Relaxed structures: Ti4Ni2P3

In Ti4Ni2P3, one Ti atom in 16 (site 1 of 3) was replaced by V, Zr or Ta. All runs used one cell of 36 atoms, in which the atoms and the lattice relaxed.

Ti4Ni2P3 (Amm2), relaxed in HSE06:
{"group": "Amm2", "cell": {"a": 3.421, "b": 10.792, "c": 6.299}, "sites": [["Ni", "4d", 0, 0.128, 0.7141], ["P", "2b", 0.5, 0, 0.609], ["P", "4d", 0, 0.1685, 0.0813], ["Ti", "2a", 0, 0, 0.3403], ["Ti", "2b", 0.5, 0, 0.9974], ["Ti", "4e", 0.5, 0.2054, 0.3807]]}

Ti4Ni2P3 (Amm2), relaxed in HISS:
{"group": "Amm2", "cell": {"a": 3.416, "b": 10.707, "c": 6.277}, "sites": [["Ni", "4e", 0.5, 0.1284, 0.7148], ["P", "2a", 0, 0, 0.6095], ["P", "4e", 0.5, 0.1684, 0.081], ["Ti", "2a", 0, 0, 0.9969], ["Ti", "2b", 0.5, 0, 0.3412], ["Ti", "4d", 0, 0.2053, 0.3799]]}

V substituting for Ti (site 1 of 3) in Ti4Ni2P3 (Amm2), 1 in 16, relaxed in r2SCAN:
{"group": "Amm2", "cell": {"a": 10.789, "b": 6.893, "c": 12.585}, "sites": [["Ni", "8f", 0.1273, 0.2492, 0.6428], ["Ni", "8f", 0.3716, 0.2499, 0.8935], ["P", "2a", 0, 0, 0.1944], ["P", "2a", 0, 0, 0.6924], ["P", "2b", 0.5, 0, 0.445], ["P", "2b", 0.5, 0, 0.945], ["P", "8f", 0.1676, 0.2475, 0.4605], ["P", "8f", 0.3303, 0.2499, 0.2099], ["Ti", "2a", 0, 0, 0.0009], ["Ti", "2b", 0.5, 0, 0.2508], ["Ti", "2b", 0.5, 0, 0.7508], ["Ti", "4c", 0.2038, 0, 0.8111], ["Ti", "4c", 0.2042, 0, 0.3094], ["Ti", "4c", 0.2948, 0, 0.5597], ["Ti", "4c", 0.2949, 0, 0.0596], ["Ti", "4d", 0, 0.2485, 0.3295], ["Ti", "4e", 0.5, 0.2498, 0.5793], ["V", "2a", 0, 0, 0.4984]]}

V substituting for Ti (site 1 of 3) in Ti4Ni2P3 (Amm2), 1 in 16, relaxed in PBEsol:
{"group": "Amm2", "cell": {"a": 10.714, "b": 6.846, "c": 12.508}, "sites": [["Ni", "8f", 0.1269, 0.2494, 0.6427], ["Ni", "8f", 0.3722, 0.25, 0.3934], ["P", "2a", 0, 0, 0.195], ["P", "2a", 0, 0, 0.6929], ["P", "2b", 0.5, 0, 0.4457], ["P", "2b", 0.5, 0, 0.9457], ["P", "8f", 0.1678, 0.2475, 0.4603], ["P", "8f", 0.3301, 0.2499, 0.2097], ["Ti", "2a", 0, 0, 0.0007], ["Ti", "2b", 0.5, 0, 0.2507], ["Ti", "2b", 0.5, 0, 0.7507], ["Ti", "4c", 0.204, 0, 0.811], ["Ti", "4c", 0.2042, 0, 0.3095], ["Ti", "4c", 0.2946, 0, 0.5598], ["Ti", "4c", 0.2947, 0, 0.0596], ["Ti", "4d", 0, 0.2489, 0.3296], ["Ti", "4e", 0.5, 0.2498, 0.5796], ["V", "2a", 0, 0, 0.4985]]}

V substituting for Ti (site 1 of 3) in Ti4Ni2P3 (Amm2), 1 in 16, relaxed in HSE06:
{"group": "Amm2", "cell": {"a": 10.801, "b": 6.816, "c": 12.555}, "sites": [["Ni", "8f", 0.1277, 0.2484, 0.6426], ["Ni", "8f", 0.3711, 0.2498, 0.8934], ["P", "2a", 0, 0, 0.1948], ["P", "2a", 0, 0, 0.6939], ["P", "2b", 0.5, 0, 0.4457], ["P", "2b", 0.5, 0, 0.9458], ["P", "8f", 0.1669, 0.2475, 0.4602], ["P", "8f", 0.3312, 0.2498, 0.2096], ["Ti", "2a", 0, 0, 0.0017], ["Ti", "2b", 0.5, 0, 0.2515], ["Ti", "2b", 0.5, 0, 0.7514], ["Ti", "4c", 0.2043, 0, 0.8103], ["Ti", "4c", 0.2053, 0, 0.3085], ["Ti", "4c", 0.2942, 0, 0.0591], ["Ti", "4c", 0.2944, 0, 0.5592], ["Ti", "4d", 0, 0.2471, 0.3309], ["Ti", "4e", 0.5, 0.2497, 0.5803], ["V", "2a", 0, 0, 0.4981]]}

V substituting for Ti (site 1 of 3) in Ti4Ni2P3 (Amm2), 1 in 16, relaxed in HISS:
{"group": "Amm2", "cell": {"a": 10.727, "b": 6.801, "c": 12.508}, "sites": [["Ni", "8f", 0.1278, 0.2478, 0.6423], ["Ni", "8f", 0.3707, 0.2498, 0.8931], ["P", "2a", 0, 0, 0.1947], ["P", "2a", 0, 0, 0.6945], ["P", "2b", 0.5, 0, 0.4455], ["P", "2b", 0.5, 0, 0.9457], ["P", "8f", 0.167, 0.248, 0.4602], ["P", "8f", 0.3315, 0.2499, 0.2096], ["Ti", "2a", 0, 0, 0.0022], ["Ti", "2b", 0.5, 0, 0.2517], ["Ti", "2b", 0.5, 0, 0.7517], ["Ti", "4c", 0.2044, 0, 0.8102], ["Ti", "4c", 0.2058, 0, 0.3084], ["Ti", "4c", 0.2941, 0, 0.0593], ["Ti", "4c", 0.2941, 0, 0.5595], ["Ti", "4d", 0, 0.2462, 0.3312], ["Ti", "4e", 0.5, 0.2496, 0.5799], ["V", "2a", 0, 0, 0.4981]]}

Zr substituting for Ti (site 1 of 3) in Ti4Ni2P3 (Amm2), 1 in 16, relaxed in r2SCAN:
{"group": "Amm2", "cell": {"a": 10.792, "b": 6.954, "c": 12.704}, "sites": [["Ni", "8f", 0.1287, 0.2478, 0.1451], ["Ni", "8f", 0.3745, 0.2499, 0.8921], ["P", "2a", 0, 0, 0.196], ["P", "2a", 0, 0, 0.7007], ["P", "2b", 0.5, 0, 0.4444], ["P", "2b", 0.5, 0, 0.9445], ["P", "8f", 0.1734, 0.2453, 0.9583], ["P", "8f", 0.3315, 0.25, 0.7092], ["Ti", "2a", 0, 0, 0.0013], ["Ti", "2b", 0.5, 0, 0.2503], ["Ti", "2b", 0.5, 0, 0.7502], ["Ti", "4c", 0.2061, 0, 0.8086], ["Ti", "4c", 0.2064, 0, 0.31], ["Ti", "4c", 0.2964, 0, 0.5601], ["Ti", "4c", 0.2968, 0, 0.0604], ["Ti", "4d", 0, 0.2486, 0.8294], ["Ti", "4e", 0.5, 0.25, 0.5782], ["Zr", "2a", 0, 0, 0.5027]]}

Zr substituting for Ti (site 1 of 3) in Ti4Ni2P3 (Amm2), 1 in 16, relaxed in PBEsol:
{"group": "Amm2", "cell": {"a": 10.724, "b": 6.903, "c": 12.616}, "sites": [["Ni", "8f", 0.1282, 0.2478, 0.1448], ["Ni", "8f", 0.3749, 0.2498, 0.8921], ["P", "2a", 0, 0, 0.1968], ["P", "2a", 0, 0, 0.701], ["P", "2b", 0.5, 0, 0.4451], ["P", "2b", 0.5, 0, 0.9452], ["P", "8f", 0.1734, 0.2452, 0.9582], ["P", "8f", 0.3314, 0.25, 0.209], ["Ti", "2a", 0, 0, 0.0012], ["Ti", "2b", 0.5, 0, 0.2502], ["Ti", "2b", 0.5, 0, 0.7501], ["Ti", "4c", 0.2063, 0, 0.8085], ["Ti", "4c", 0.2066, 0, 0.3099], ["Ti", "4c", 0.2961, 0, 0.5599], ["Ti", "4c", 0.2966, 0, 0.0603], ["Ti", "4d", 0, 0.2485, 0.8297], ["Ti", "4e", 0.5, 0.2499, 0.5785], ["Zr", "2a", 0, 0, 0.5024]]}

Zr substituting for Ti (site 1 of 3) in Ti4Ni2P3 (Amm2), 1 in 16, relaxed in HSE06:
{"group": "Amm2", "cell": {"a": 10.81, "b": 6.876, "c": 12.673}, "sites": [["Ni", "8f", 0.1295, 0.2475, 0.145], ["Ni", "8f", 0.3736, 0.2498, 0.892], ["P", "2a", 0, 0, 0.1966], ["P", "2a", 0, 0, 0.7012], ["P", "2b", 0.5, 0, 0.445], ["P", "2b", 0.5, 0, 0.945], ["P", "8f", 0.1725, 0.2452, 0.9579], ["P", "8f", 0.3324, 0.25, 0.2089], ["Ti", "2a", 0, 0, 0.0017], ["Ti", "2b", 0.5, 0, 0.2509], ["Ti", "2b", 0.5, 0, 0.7508], ["Ti", "4c", 0.2068, 0, 0.808], ["Ti", "4c", 0.2071, 0, 0.3098], ["Ti", "4c", 0.2958, 0, 0.5594], ["Ti", "4c", 0.2962, 0, 0.0596], ["Ti", "4d", 0, 0.2483, 0.8301], ["Ti", "4e", 0.5, 0.25, 0.5791], ["Zr", "2a", 0, 0, 0.5033]]}

Zr substituting for Ti (site 1 of 3) in Ti4Ni2P3 (Amm2), 1 in 16, relaxed in HISS:
{"group": "Amm2", "cell": {"a": 10.727, "b": 6.869, "c": 12.628}, "sites": [["Ni", "8f", 0.13, 0.2476, 0.1446], ["Ni", "8f", 0.3734, 0.2497, 0.8917], ["P", "2a", 0, 0, 0.1963], ["P", "2a", 0, 0, 0.7014], ["P", "2b", 0.5, 0, 0.4447], ["P", "2b", 0.5, 0, 0.9447], ["P", "8f", 0.1726, 0.245, 0.9581], ["P", "8f", 0.3326, 0.2499, 0.2092], ["Ti", "2a", 0, 0, 0.0018], ["Ti", "2b", 0.5, 0, 0.2512], ["Ti", "2b", 0.5, 0, 0.751], ["Ti", "4c", 0.2071, 0, 0.8084], ["Ti", "4c", 0.2072, 0, 0.3104], ["Ti", "4c", 0.2964, 0, 0.5599], ["Ti", "4c", 0.2966, 0, 0.0601], ["Ti", "4d", 0, 0.2483, 0.8297], ["Ti", "4e", 0.5, 0.25, 0.5786], ["Zr", "2a", 0, 0, 0.5034]]}

Ta substituting for Ti (site 1 of 3) in Ti4Ni2P3 (Amm2), 1 in 16, relaxed in r2SCAN:
{"group": "Amm2", "cell": {"a": 10.783, "b": 6.92, "c": 12.651}, "sites": [["Ni", "8f", 0.1274, 0.2495, 0.6434], ["Ni", "8f", 0.3727, 0.2496, 0.3931], ["P", "2a", 0, 0, 0.1947], ["P", "2a", 0, 0, 0.6976], ["P", "2b", 0.5, 0, 0.4452], ["P", "2b", 0.5, 0, 0.945], ["P", "8f", 0.1705, 0.2487, 0.9594], ["P", "8f", 0.3307, 0.2499, 0.2096], ["Ta", "2a", 0, 0, 0.5007], ["Ti", "2a", 0, 0, 0.0012], ["Ti", "2b", 0.5, 0, 0.2507], ["Ti", "2b", 0.5, 0, 0.7508], ["Ti", "4c", 0.2047, 0, 0.81], ["Ti", "4c", 0.2048, 0, 0.3091], ["Ti", "4c", 0.2951, 0, 0.5598], ["Ti", "4c", 0.2957, 0, 0.0599], ["Ti", "4d", 0, 0.2491, 0.3294], ["Ti", "4e", 0.5, 0.25, 0.0791]]}

Ta substituting for Ti (site 1 of 3) in Ti4Ni2P3 (Amm2), 1 in 16, relaxed in PBEsol:
{"group": "Amm2", "cell": {"a": 10.714, "b": 6.873, "c": 12.569}, "sites": [["Ni", "8f", 0.1271, 0.2499, 0.6434], ["Ni", "8f", 0.3733, 0.2497, 0.3929], ["P", "2a", 0, 0, 0.1953], ["P", "2a", 0, 0, 0.6982], ["P", "2b", 0.5, 0, 0.4458], ["P", "2b", 0.5, 0, 0.9456], ["P", "8f", 0.1708, 0.2483, 0.9592], ["P", "8f", 0.3306, 0.2499, 0.2094], ["Ta", "2a", 0, 0, 0.5006], ["Ti", "2a", 0, 0, 0.001], ["Ti", "2b", 0.5, 0, 0.2505], ["Ti", "2b", 0.5, 0, 0.7506], ["Ti", "4c", 0.2049, 0, 0.8099], ["Ti", "4c", 0.205, 0, 0.3092], ["Ti", "4c", 0.295, 0, 0.5597], ["Ti", "4c", 0.2957, 0, 0.0599], ["Ti", "4d", 0, 0.2492, 0.3296], ["Ti", "4e", 0.5, 0.25, 0.0793]]}

Ta substituting for Ti (site 1 of 3) in Ti4Ni2P3 (Amm2), 1 in 16, relaxed in HSE06:
{"group": "Amm2", "cell": {"a": 10.791, "b": 6.85, "c": 12.625}, "sites": [["Ni", "8f", 0.1282, 0.2497, 0.6433], ["Ni", "8f", 0.3721, 0.2497, 0.393], ["P", "2a", 0, 0, 0.1954], ["P", "2a", 0, 0, 0.6982], ["P", "2b", 0.5, 0, 0.4458], ["P", "2b", 0.5, 0, 0.9457], ["P", "8f", 0.1699, 0.2484, 0.959], ["P", "8f", 0.3316, 0.2498, 0.2094], ["Ta", "2a", 0, 0, 0.5008], ["Ti", "2a", 0, 0, 0.0018], ["Ti", "2b", 0.5, 0, 0.2513], ["Ti", "2b", 0.5, 0, 0.7514], ["Ti", "4c", 0.2053, 0, 0.8094], ["Ti", "4c", 0.2054, 0, 0.3085], ["Ti", "4c", 0.2947, 0, 0.5592], ["Ti", "4c", 0.2954, 0, 0.0592], ["Ti", "4d", 0, 0.2495, 0.3301], ["Ti", "4e", 0.5, 0.25, 0.0799]]}

Ta substituting for Ti (site 1 of 3) in Ti4Ni2P3 (Amm2), 1 in 16, relaxed in HISS:
{"group": "Amm2", "cell": {"a": 10.713, "b": 6.836, "c": 12.581}, "sites": [["Ni", "8f", 0.1286, 0.2494, 0.6429], ["Ni", "8f", 0.3716, 0.2497, 0.3927], ["P", "2a", 0, 0, 0.1952], ["P", "2a", 0, 0, 0.6981], ["P", "2b", 0.5, 0, 0.4456], ["P", "2b", 0.5, 0, 0.9455], ["P", "8f", 0.1698, 0.2483, 0.9591], ["P", "8f", 0.3318, 0.2498, 0.2095], ["Ta", "2a", 0, 0, 0.5009], ["Ti", "2a", 0, 0, 0.0022], ["Ti", "2b", 0.5, 0, 0.2516], ["Ti", "2b", 0.5, 0, 0.7518], ["Ti", "4c", 0.2053, 0, 0.3088], ["Ti", "4c", 0.2055, 0, 0.8098], ["Ti", "4c", 0.2949, 0, 0.5596], ["Ti", "4c", 0.2955, 0, 0.0595], ["Ti", "4d", 0, 0.2495, 0.3297], ["Ti", "4e", 0.5, 0.25, 0.0795]]}
